Relaxed structures from a DFT study of an O vacancy in a stack of orthorhombic Hf0.5Zr0.5O2 between TiN(111) electrodes with 5.6 more O per nm²

They can include metastable forms and reference structures, such as a clean host or a free molecule. Learned potentials proposed many of the starting structures, and made any amorphous part.

A periodic cell (Hf36N60O161Ti80Zr36), relaxed in r2SCAN:
373
Lattice="15.1531 0 0 0 10.5307 0 -0.4786 1.3889 25.1728" pbc="T T T"
Ti 1.725 2.498 0.026
Ti 7.699 2.52 0.016
Ti 4.674 2.566 0.019
Ti 9.194 5.093 0.032
Ti 6.159 5.192 0
Ti 12.296 5.247 0.018
Ti 1.703 7.777 0.041
Ti 4.656 7.84 0.014
Ti 7.737 7.799 0.008
Ti 10.731 7.815 0.026
Ti 9.198 10.345 0.042
Ti 3.175 10.367 0.047
Ti 3.209 5.123 0.07
N 13.779 0.84 1.048
N 12.255 3.455 0.994
N 1.669 0.772 1.127
N 4.689 0.787 1.121
N 7.702 0.776 1.128
N 10.725 0.775 1.092
N 0.186 3.438 1.071
N 6.197 3.432 1.117
N 1.653 6.031 1.116
N 7.706 6.042 1.121
N 10.752 6.019 1.076
N 4.694 6.071 1.142
N 13.786 6.087 1.116
N 0.139 8.704 1.069
N 6.205 8.693 1.11
N 12.277 8.721 1.079
N 3.193 3.4 1.168
N 9.193 3.376 1.16
N 9.223 8.641 1.16
N 3.18 8.663 1.172
Ti 12.282 1.693 2.246
Ti 13.793 4.317 2.243
Ti 0.123 1.665 2.275
Ti 3.166 1.662 2.306
Ti 6.201 1.675 2.307
Ti 9.231 1.654 2.298
Ti 1.665 4.295 2.293
Ti 4.704 4.288 2.333
Ti 7.696 4.281 2.323
Ti 10.732 4.277 2.271
Ti 0.121 6.94 2.293
Ti 3.194 6.94 2.324
Ti 6.2 6.938 2.306
Ti 9.234 6.926 2.304
Ti 12.28 6.952 2.295
Ti 7.711 9.549 2.324
Ti 1.669 9.567 2.294
Ti 4.691 9.55 2.321
Ti 10.737 9.559 2.285
Ti 13.78 9.604 2.259
N 1.65 2.55 3.536
N 10.752 2.544 3.526
N 13.78 2.563 3.505
N 0.137 5.188 3.525
N 12.268 5.187 3.512
N 1.647 7.814 3.536
N 10.756 7.809 3.54
N 13.782 7.829 3.521
N 0.137 10.457 3.525
N 12.269 10.465 3.507
N 4.692 2.532 3.568
N 7.716 2.524 3.572
N 3.175 5.179 3.557
N 6.201 5.16 3.571
N 9.227 5.159 3.551
N 4.697 7.804 3.574
N 7.718 7.79 3.571
N 3.177 10.444 3.556
N 6.201 10.424 3.565
N 9.224 10.427 3.555
Ti 1.646 0.808 4.783
Ti 4.699 0.782 4.808
Ti 7.7 0.758 4.819
Ti 10.745 0.794 4.778
Ti 13.781 0.798 4.769
Ti 0.13 3.437 4.767
Ti 3.17 3.425 4.802
Ti 6.214 3.381 4.84
Ti 9.238 3.423 4.797
Ti 12.277 3.442 4.752
Ti 4.697 6.047 4.808
Ti 7.701 6.026 4.819
Ti 1.647 6.071 4.786
Ti 10.74 6.052 4.784
Ti 13.785 6.055 4.786
Ti 6.215 8.647 4.838
Ti 0.13 8.702 4.771
Ti 3.166 8.691 4.802
Ti 9.238 8.682 4.8
Ti 12.283 8.708 4.759
N 12.271 1.699 5.944
N 10.75 4.328 5.936
N 10.753 9.597 5.93
N 6.195 1.619 6.03
N 9.247 1.649 5.976
N 0.142 1.679 5.976
N 3.17 1.694 5.952
N 7.724 4.245 6.041
N 1.647 4.322 5.95
N 4.676 4.279 5.996
N 13.768 4.318 5.968
N 0.146 6.944 5.976
N 6.196 6.884 6.031
N 9.249 6.914 5.979
N 3.17 6.961 5.958
N 12.272 6.961 5.953
N 4.676 9.545 5.993
N 7.726 9.512 6.041
N 1.65 9.591 5.953
N 13.773 9.59 5.962
Ti 1.69 2.579 7.048
Ti 10.775 2.602 7.033
Ti 3.143 5.226 7.048
Ti 12.211 5.201 7.032
Ti 10.779 7.875 7.037
Ti 12.217 10.472 7.025
Ti 7.731 2.444 7.108
Ti 4.658 2.538 7.096
Ti 13.779 2.581 7.052
Ti 6.189 5.113 7.103
Ti 0.15 5.185 7.063
Ti 9.256 5.18 7.089
Ti 7.735 7.711 7.11
Ti 1.686 7.846 7.051
Ti 4.663 7.809 7.096
Ti 13.784 7.848 7.053
Ti 0.15 10.45 7.06
Ti 6.19 10.378 7.106
Ti 9.263 10.443 7.087
Ti 3.149 10.496 7.051
O 1.63 0.853 8.337
O 10.755 0.865 8.269
O 3.166 3.495 8.287
O 12.293 3.487 8.34
O 1.629 6.118 8.338
O 10.748 6.148 8.281
O 3.168 8.761 8.287
O 12.309 8.773 8.307
O 4.562 0.636 8.536
O 7.555 0.63 8.53
O 13.975 0.81 8.528
O 6.355 3.239 8.526
O 9.361 3.268 8.521
O -0.031 3.436 8.527
O 4.556 5.903 8.528
O 7.548 5.886 8.517
O 13.981 6.073 8.538
O 6.367 8.521 8.537
O 9.363 8.527 8.515
O -0.034 8.706 8.539
Hf 0.468 1.777 9.785
Hf 13.461 4.418 9.784
Hf 0.464 7.038 9.793
Hf 13.464 9.676 9.774
Hf 5.874 1.56 9.891
Hf 8.039 4.189 9.872
Hf 5.861 6.818 9.888
Hf 8.02 9.459 9.854
Hf 10.623 1.953 9.999
Hf 3.301 4.583 10.021
Hf 10.583 7.194 10.027
Hf 3.307 9.849 10.02
O 12.08 5.789 10.614
O 12.093 11.083 10.626
O 1.842 3.18 10.651
O 9.248 5.743 10.722
O 1.841 8.446 10.654
O 9.314 11.067 10.748
O 4.603 3.135 10.78
O 4.612 8.411 10.783
O 12.016 8.527 10.822
O 1.911 0.635 10.872
O 7.219 2.593 10.941
O 12.025 3.26 10.875
O 6.652 5.193 10.898
O 1.903 5.896 10.872
O 7.218 7.835 10.942
O 6.709 10.492 10.949
O 14.515 3.185 11.138
O 14.504 8.443 11.148
O 14.574 11.075 11.14
O 14.565 5.819 11.161
O 9.436 8.634 11.194
O 4.446 0.668 11.259
O 9.487 3.298 11.252
O 4.431 5.941 11.258
Zr 3.074 2.115 12.093
Zr 10.859 4.694 12.097
Zr 3.078 7.383 12.095
Zr 10.858 10.013 12.056
Zr 13.05 1.911 12.155
Zr 0.898 4.553 12.177
Zr 13.038 7.202 12.163
Zr 0.902 9.823 12.174
O 10.665 6.809 12.267
Zr 8.445 1.685 12.409
Zr 5.472 4.333 12.421
Zr 8.46 7.016 12.419
Zr 5.461 9.615 12.441
O 1.651 3.064 13.442
O 11.827 3.194 13.439
O 12.403 5.634 13.379
O 2.124 5.85 13.438
O 7.08 5.769 13.414
O 1.65 8.336 13.447
O 6.9 8.396 13.44
O 11.903 8.535 13.42
O 12.296 10.977 13.419
O 2.11 11.109 13.448
O 6.873 3.121 13.458
O 7.031 11.023 13.458
O 4.317 2.663 13.697
O 4.336 7.934 13.693
O 9.612 10.537 13.663
O 9.659 5.204 13.767
O 14.197 2.435 13.89
O -0.194 5.061 13.935
O 14.203 7.697 13.881
O -0.235 10.353 13.896
O 9.218 2.568 14.073
O 4.714 5.242 14.092
O 9.209 7.862 14.129
O 4.687 10.512 14.107
Hf 10.908 1.593 14.621
Hf 10.934 6.861 14.579
Hf 0.72 1.565 14.717
Hf 5.822 1.633 14.737
Hf 3.031 4.239 14.659
Hf 8.105 4.244 14.724
Hf 13.267 4.185 14.679
Hf 0.726 6.831 14.705
Hf 5.851 6.89 14.725
Hf 3.018 9.501 14.671
Hf 8.1 9.535 14.731
Hf 13.249 9.487 14.691
O 12.201 5.593 15.856
O 11.851 8.225 15.902
O 12.194 10.857 15.923
O 1.768 2.952 15.958
O 6.781 3 16.006
O 11.826 2.955 15.98
O 2.105 5.592 15.969
O 7.137 5.63 15.967
O 1.755 8.215 15.97
O 6.799 8.271 15.992
O 2.098 10.849 15.984
O 7.128 10.903 15.986
O 9.804 1.052 16.35
O 4.126 3.707 16.405
O 14.257 3.673 16.437
O 9.848 6.354 16.353
O 4.126 8.97 16.406
O 14.249 8.952 16.44
O -0.267 1.045 16.471
O 4.782 1.122 16.514
O 9.142 3.734 16.456
O -0.283 6.31 16.451
O 4.795 6.389 16.495
O 9.142 9.024 16.485
Zr 13.197 1.938 17.239
Zr 8.195 1.956 17.234
Zr 10.861 4.551 17.169
Zr 8.232 7.203 17.235
Zr 13.21 7.212 17.186
Zr 10.812 9.852 17.218
Zr 3.115 1.954 17.285
Zr 0.737 4.572 17.256
Zr 5.756 4.588 17.273
Zr 3.13 7.219 17.275
Zr 0.726 9.842 17.29
Zr 5.756 9.851 17.267
O 12.201 5.838 18.417
O 7.149 5.9 18.529
O 11.856 8.496 18.465
O 7.146 11.162 18.537
O 12.143 11.182 18.526
O 1.749 3.259 18.576
O 6.833 3.27 18.587
O 2.094 5.886 18.563
O 1.772 8.53 18.586
O 6.792 8.53 18.587
O 2.064 11.167 18.586
O 9.269 2.577 18.914
O 9.813 5.169 18.881
O 14.248 7.839 18.934
O 14.219 2.541 18.959
O 4.154 2.592 19.017
O -0.303 5.194 18.966
O 4.722 5.199 18.994
O 4.162 7.85 19.012
O 9.211 7.813 18.96
O 9.774 10.43 18.957
O -0.333 10.459 19.014
O 4.717 10.472 18.991
Hf 13.148 4.273 19.65
Hf 10.894 6.892 19.715
Hf 10.806 1.628 19.797
Hf 0.691 1.671 19.821
Hf 5.812 1.663 19.775
Hf 3.087 4.294 19.84
Hf 8.224 4.309 19.795
Hf 0.695 6.919 19.771
Hf 5.82 6.924 19.78
Hf 3.126 9.547 19.845
Hf 8.165 9.523 19.811
Hf 13.164 9.525 19.769
O 11.84 2.982 20.939
O 12.171 5.603 20.932
O 11.807 8.242 21.025
O 7.095 5.558 21.077
O 7.092 10.835 21.08
O 12.181 10.914 21.143
O 1.693 2.97 21.167
O 6.756 2.966 21.19
O 2.062 5.615 21.16
O 1.677 8.245 21.184
O 6.797 8.194 21.21
O 2.107 10.867 21.169
O 14.196 3.629 21.343
O 9.686 6.217 21.256
O 9.232 3.577 21.423
O -0.351 6.339 21.408
O 4.716 6.277 21.409
O 14.152 8.953 21.421
O 4.735 11.548 21.419
O 9.699 11.483 21.402
O 4.112 3.635 21.542
O 4.124 8.868 21.549
O 9.211 8.852 21.473
O -0.323 11.532 21.511
Zr 10.807 9.787 22.236
Zr 3.14 1.915 22.267
Zr 8.172 1.91 22.253
Zr 13.257 2.059 22.31
Zr 10.837 4.67 22.276
Zr 3.12 7.096 22.316
Zr 8.222 7.062 22.295
Zr 0.593 9.788 22.269
Zr 0.446 4.682 22.358
Zr 5.68 4.672 22.391
Zr 5.677 9.908 22.396
Zr 13.248 7.225 22.5
O 11.686 6.243 23.312
O 14.048 5.466 23.608
O 11.829 3.182 23.687
O 11.841 8.755 23.724
O -0.294 3.009 23.818
O 9.52 5.309 23.754
O 6.997 5.819 23.751
O -0.263 8.386 23.81
O 7.169 11.002 23.776
O 5.714 3.181 23.904
O 1.442 5.693 23.906
O 4.208 5.698 23.855
O 5.709 8.466 23.929
O 1.22 10.901 23.923
O 4.215 10.947 23.858
O 13.313 11.158 23.87
O 8.646 2.845 23.994
O 2.726 2.962 23.978
O 8.714 8.184 23.977
O 2.709 8.266 23.968
O 10.216 10.885 23.957
Ti 13.384 3.987 25.074
Ti -0.357 6.614 25.099
Ti 13.305 9.206 25.103
Ti -0.306 11.88 25.137
Ti 11.772 11.864 25.143
Ti 10.169 3.911 25.153
Ti 5.712 11.841 25.162

A periodic cell (Hf36N60O161Ti80Zr36, net moment 0.8 μB), relaxed in HSE06:
373
Lattice="15.1531 0 0 0 10.5307 0 -0.4786 1.3889 25.1728" pbc="T T T"
Ti 10.671 2.464 0.019
Ti 10.77 7.766 0.037
Ti 12.263 10.42 0.021
Ti 7.683 2.413 0.081
Ti 1.724 2.505 0.08
Ti 3.222 5.067 0.079
Ti 9.221 5.066 0.053
Ti 12.317 5.187 0.071
Ti 7.706 7.698 0.059
Ti 1.703 7.784 0.086
Ti 3.196 10.32 0.061
Ti 9.239 10.343 0.079
N 12.254 3.438 1.045
N 1.677 0.735 1.125
N 10.752 0.749 1.139
N 4.714 0.762 1.131
N 13.768 0.844 1.084
N 0.193 3.444 1.096
N 6.195 3.411 1.125
N 1.672 6.005 1.119
N 4.714 6.046 1.147
N 10.775 5.992 1.1
N 0.138 8.694 1.082
N 6.207 8.677 1.123
N 12.29 8.694 1.097
N 7.751 0.723 1.174
N 9.187 3.337 1.18
N 3.189 3.388 1.203
N 7.756 5.992 1.155
N 13.781 6.075 1.183
N 9.221 8.606 1.159
N 3.167 8.651 1.199
Ti 6.262 1.606 2.335
Ti 9.248 1.637 2.305
Ti 0.156 1.662 2.283
Ti 3.183 1.675 2.279
Ti 12.274 1.717 2.256
Ti 1.701 4.316 2.321
Ti 7.678 4.314 2.319
Ti 10.73 4.291 2.269
Ti 13.825 4.305 2.255
Ti 0.15 6.921 2.308
Ti 6.265 6.882 2.325
Ti 9.259 6.899 2.295
Ti 3.223 6.957 2.295
Ti 12.28 6.975 2.286
Ti 4.675 9.461 2.343
Ti 1.715 9.583 2.332
Ti 7.697 9.583 2.334
Ti 10.749 9.568 2.273
Ti 13.803 9.587 2.25
Ti 4.697 4.202 2.366
N 1.671 2.543 3.532
N 10.762 2.518 3.533
N 13.787 2.558 3.508
N 0.16 5.174 3.531
N 12.274 5.177 3.521
N 1.664 7.805 3.53
N 10.768 7.784 3.535
N 13.79 7.823 3.522
N 0.157 10.44 3.521
N 12.286 10.452 3.511
N 4.708 2.518 3.57
N 7.723 2.502 3.569
N 6.2 5.131 3.574
N 9.218 5.145 3.561
N 3.192 5.162 3.556
N 4.71 7.786 3.579
N 7.727 7.768 3.567
N 3.19 10.425 3.554
N 6.201 10.394 3.57
N 9.223 10.404 3.561
Ti 1.626 0.785 4.793
Ti 4.678 0.771 4.77
Ti 10.755 0.75 4.783
Ti 13.8 0.779 4.765
Ti 0.132 3.417 4.776
Ti 3.187 3.379 4.84
Ti 6.243 3.362 4.849
Ti 9.277 3.393 4.786
Ti 12.293 3.409 4.773
Ti 1.633 6.048 4.801
Ti 4.68 6.034 4.767
Ti 10.75 6.012 4.787
Ti 13.802 6.039 4.79
Ti 3.178 8.643 4.841
Ti 6.236 8.628 4.85
Ti 9.272 8.644 4.786
Ti 0.12 8.69 4.778
Ti 12.297 8.676 4.779
Ti 7.7 0.709 4.858
Ti 7.697 5.982 4.851
N 0.151 1.689 5.946
N 3.169 1.674 5.92
N 12.264 1.701 5.925
N 1.67 4.329 5.941
N 10.763 4.316 5.899
N 13.775 4.318 5.948
N 3.182 6.942 5.927
N 0.16 6.958 5.949
N 12.267 6.965 5.933
N 1.67 9.595 5.945
N 10.761 9.584 5.894
N 13.775 9.591 5.941
N 6.182 1.595 6.011
N 9.249 1.632 5.965
N 7.76 4.237 6.014
N 4.699 4.278 5.979
N 6.188 6.854 6.011
N 9.251 6.893 5.967
N 4.698 9.546 5.972
N 7.761 9.503 6.014
Ti 1.704 2.581 7.007
Ti 10.755 2.606 7.002
Ti 13.795 2.573 7.03
Ti 0.152 5.201 7.047
Ti 3.181 5.235 7.019
Ti 12.215 5.208 6.989
Ti 1.708 7.841 7.015
Ti 13.805 7.844 7.029
Ti 10.76 7.878 7.005
Ti 0.152 10.467 7.041
Ti 3.194 10.504 7.018
Ti 12.224 10.479 6.982
Ti 4.67 2.507 7.107
Ti 7.725 2.463 7.072
Ti 6.192 5.068 7.114
Ti 9.272 5.148 7.097
Ti 7.732 7.735 7.072
Ti 4.688 7.784 7.105
Ti 6.194 10.34 7.108
Ti 9.278 10.41 7.101
O 1.628 0.869 8.318
O 10.758 0.86 8.259
O 3.176 3.491 8.273
O 12.306 3.496 8.312
O 1.629 6.131 8.322
O 10.753 6.139 8.27
O 3.174 8.761 8.272
O 12.319 8.78 8.281
O 4.557 0.624 8.531
O 7.529 0.586 8.516
O 13.991 0.776 8.524
O 6.367 3.2 8.51
O 9.361 3.252 8.515
O -0.048 3.403 8.522
O 7.523 5.841 8.508
O 4.552 5.887 8.527
O 13.998 6.038 8.534
O 6.378 8.478 8.522
O 9.364 8.507 8.511
O -0.052 8.673 8.534
Hf 0.469 1.759 9.777
Hf 13.457 4.397 9.774
Hf 0.466 7.021 9.784
Hf 13.458 9.655 9.761
Hf 5.874 1.535 9.884
Hf 8.04 4.169 9.87
Hf 5.862 6.792 9.883
Hf 8.021 9.435 9.852
Hf 10.62 1.926 10.003
Hf 3.299 4.561 10.021
Hf 10.583 7.173 10.023
Hf 3.302 9.826 10.022
O 12.077 5.769 10.625
O 12.091 11.063 10.637
O 1.838 3.162 10.658
O 9.246 5.728 10.729
O 1.836 8.429 10.662
O 4.606 3.12 10.79
O 4.613 8.394 10.79
O 12.013 8.506 10.815
O 9.306 11.05 10.758
O 1.907 0.614 10.869
O 7.244 2.547 10.92
O 12.02 3.238 10.869
O 6.636 5.151 10.891
O 1.901 5.877 10.868
O 7.239 7.792 10.923
O 6.682 10.444 10.93
O 14.506 3.169 11.131
O 14.495 8.427 11.138
O 14.574 11.061 11.134
O 14.568 5.804 11.152
O 9.442 8.622 11.192
O 4.437 0.659 11.253
O 9.493 3.288 11.25
O 4.424 5.93 11.253
Zr 3.07 2.112 12.095
Zr 10.859 4.688 12.098
Zr 3.075 7.38 12.097
Zr 10.852 10.01 12.061
Zr 13.041 1.904 12.157
Zr 0.9 4.548 12.177
Zr 13.031 7.197 12.162
Zr 0.901 9.818 12.176
O 10.665 6.798 12.258
Zr 8.458 1.688 12.412
Zr 5.447 4.336 12.423
Zr 8.468 7.012 12.417
Zr 5.44 9.616 12.439
O 1.648 3.064 13.441
O 6.866 3.132 13.445
O 11.83 3.198 13.432
O 12.387 5.64 13.385
O 7.073 5.78 13.41
O 2.106 5.852 13.432
O 1.649 8.337 13.447
O 6.89 8.404 13.426
O 11.903 8.534 13.409
O 7.028 11.032 13.446
O 12.284 10.979 13.422
O 2.093 11.111 13.442
O 4.316 2.676 13.685
O 9.643 5.216 13.746
O 4.332 7.946 13.682
O 9.601 10.551 13.656
O 14.184 2.439 13.884
O -0.203 5.063 13.918
O 14.195 7.701 13.866
O -0.243 10.355 13.883
O 9.215 2.583 14.065
O 4.701 5.255 14.08
O 9.206 7.876 14.109
O 4.677 10.524 14.094
Hf 10.901 1.601 14.627
Hf 10.924 6.866 14.581
Hf 0.707 1.567 14.72
Hf 5.819 1.64 14.731
Hf 3.021 4.245 14.66
Hf 13.261 4.193 14.683
Hf 8.094 4.252 14.721
Hf 0.713 6.834 14.706
Hf 5.843 6.898 14.721
Hf 3.01 9.509 14.672
Hf 8.089 9.54 14.725
Hf 13.242 9.488 14.692
O 12.175 5.593 15.865
O 11.859 8.223 15.899
O 12.17 10.858 15.929
O 1.77 2.951 15.96
O 6.785 3.006 16
O 11.827 2.964 15.985
O 2.076 5.59 15.971
O 7.115 5.636 15.966
O 1.76 8.213 15.973
O 6.802 8.277 15.985
O 2.069 10.847 15.984
O 7.109 10.91 15.982
O 9.823 6.359 16.35
O 9.784 1.063 16.356
O 4.128 3.715 16.4
O 14.261 3.673 16.435
O -0.314 6.31 16.442
O 4.127 8.978 16.404
O 14.255 8.951 16.435
O -0.296 1.045 16.466
O 4.76 1.131 16.503
O 9.144 3.74 16.455
O 4.772 6.399 16.489
O 9.147 9.029 16.479
Zr 8.187 1.978 17.239
Zr 13.188 1.959 17.248
Zr 10.844 4.573 17.18
Zr 8.221 7.223 17.238
Zr 13.199 7.229 17.196
Zr 10.795 9.874 17.229
Zr 3.111 1.978 17.29
Zr 0.718 4.592 17.264
Zr 5.742 4.609 17.272
Zr 3.123 7.239 17.282
Zr 0.708 9.861 17.298
Zr 5.74 9.874 17.263
O 12.18 5.865 18.426
O 7.133 5.921 18.519
O 11.844 8.518 18.46
O 7.132 11.184 18.532
O 12.127 11.206 18.526
O 1.74 3.288 18.571
O 6.818 3.292 18.575
O 2.074 5.915 18.563
O 1.762 8.559 18.588
O 6.779 8.552 18.569
O 2.051 11.194 18.579
O 9.24 2.594 18.926
O 9.796 5.19 18.89
O 14.235 7.869 18.929
O 4.139 2.621 19.012
O 14.204 2.57 18.961
O -0.32 5.224 18.962
O 4.705 5.227 18.977
O 9.189 7.835 18.962
O 4.145 7.879 19.009
O -0.344 10.487 19.013
O 4.707 10.5 18.978
O 9.766 10.453 18.966
Hf 13.131 4.303 19.668
Hf 10.868 6.912 19.735
Hf 0.682 1.695 19.822
Hf 5.803 1.691 19.775
Hf 10.794 1.658 19.803
Hf 3.073 4.326 19.848
Hf 8.203 4.325 19.811
Hf 0.677 6.945 19.783
Hf 5.806 6.944 19.77
Hf 8.14 9.548 19.813
Hf 13.148 9.544 19.776
Hf 3.118 9.582 19.846
O 11.843 3.003 20.95
O 12.131 5.623 20.948
O 11.793 8.28 21.019
O 7.068 5.592 21.077
O 7.067 10.869 21.088
O 12.166 10.948 21.148
O 1.707 2.998 21.156
O 6.77 2.991 21.175
O 2.039 5.657 21.171
O 6.793 8.224 21.18
O 1.676 8.281 21.196
O 2.089 10.9 21.17
O 9.663 6.254 21.297
O 9.228 3.614 21.445
O 14.197 3.657 21.356
O 4.692 6.305 21.397
O -0.383 6.373 21.411
O 14.149 8.985 21.427
O 9.685 11.523 21.419
O 4.706 11.581 21.411
O 4.114 3.667 21.547
O 9.189 8.892 21.481
O -0.33 11.565 21.52
O 4.121 8.902 21.555
Zr 10.788 9.831 22.236
Zr 8.159 1.944 22.264
Zr 3.131 1.968 22.259
Zr 13.252 2.097 22.305
Zr 10.82 4.714 22.313
Zr 8.184 7.126 22.284
Zr 3.124 7.151 22.303
Zr 0.582 9.824 22.274
Zr 0.413 4.745 22.385
Zr 5.666 4.728 22.416
Zr 5.655 9.977 22.427
Zr 13.225 7.284 22.533
O 11.674 6.307 23.346
O 14.053 5.533 23.618
O 11.863 3.232 23.68
O 6.994 5.874 23.727
O 11.907 8.859 23.653
O -0.264 3.079 23.838
O 9.56 5.273 23.818
O 4.225 5.707 23.838
O -0.22 8.413 23.811
O 4.232 10.951 23.847
O 7.135 11.049 23.77
O 5.745 3.212 23.887
O 1.46 5.664 23.925
O 5.731 8.491 23.908
O 1.245 10.881 23.928
O 13.338 11.241 23.884
O 8.658 2.821 24.015
O 2.753 2.94 24.005
O 2.741 8.238 23.997
O 8.718 8.152 23.986
O 10.226 10.88 23.982
Ti 13.386 4.003 25.071
Ti -0.377 6.643 25.112
Ti 5.709 6.651 25.142
Ti 13.311 9.132 25.087
Ti -0.318 11.877 25.13
Ti 5.737 11.902 25.138
Ti 4.194 3.992 25.166
Ti 4.172 9.262 25.169
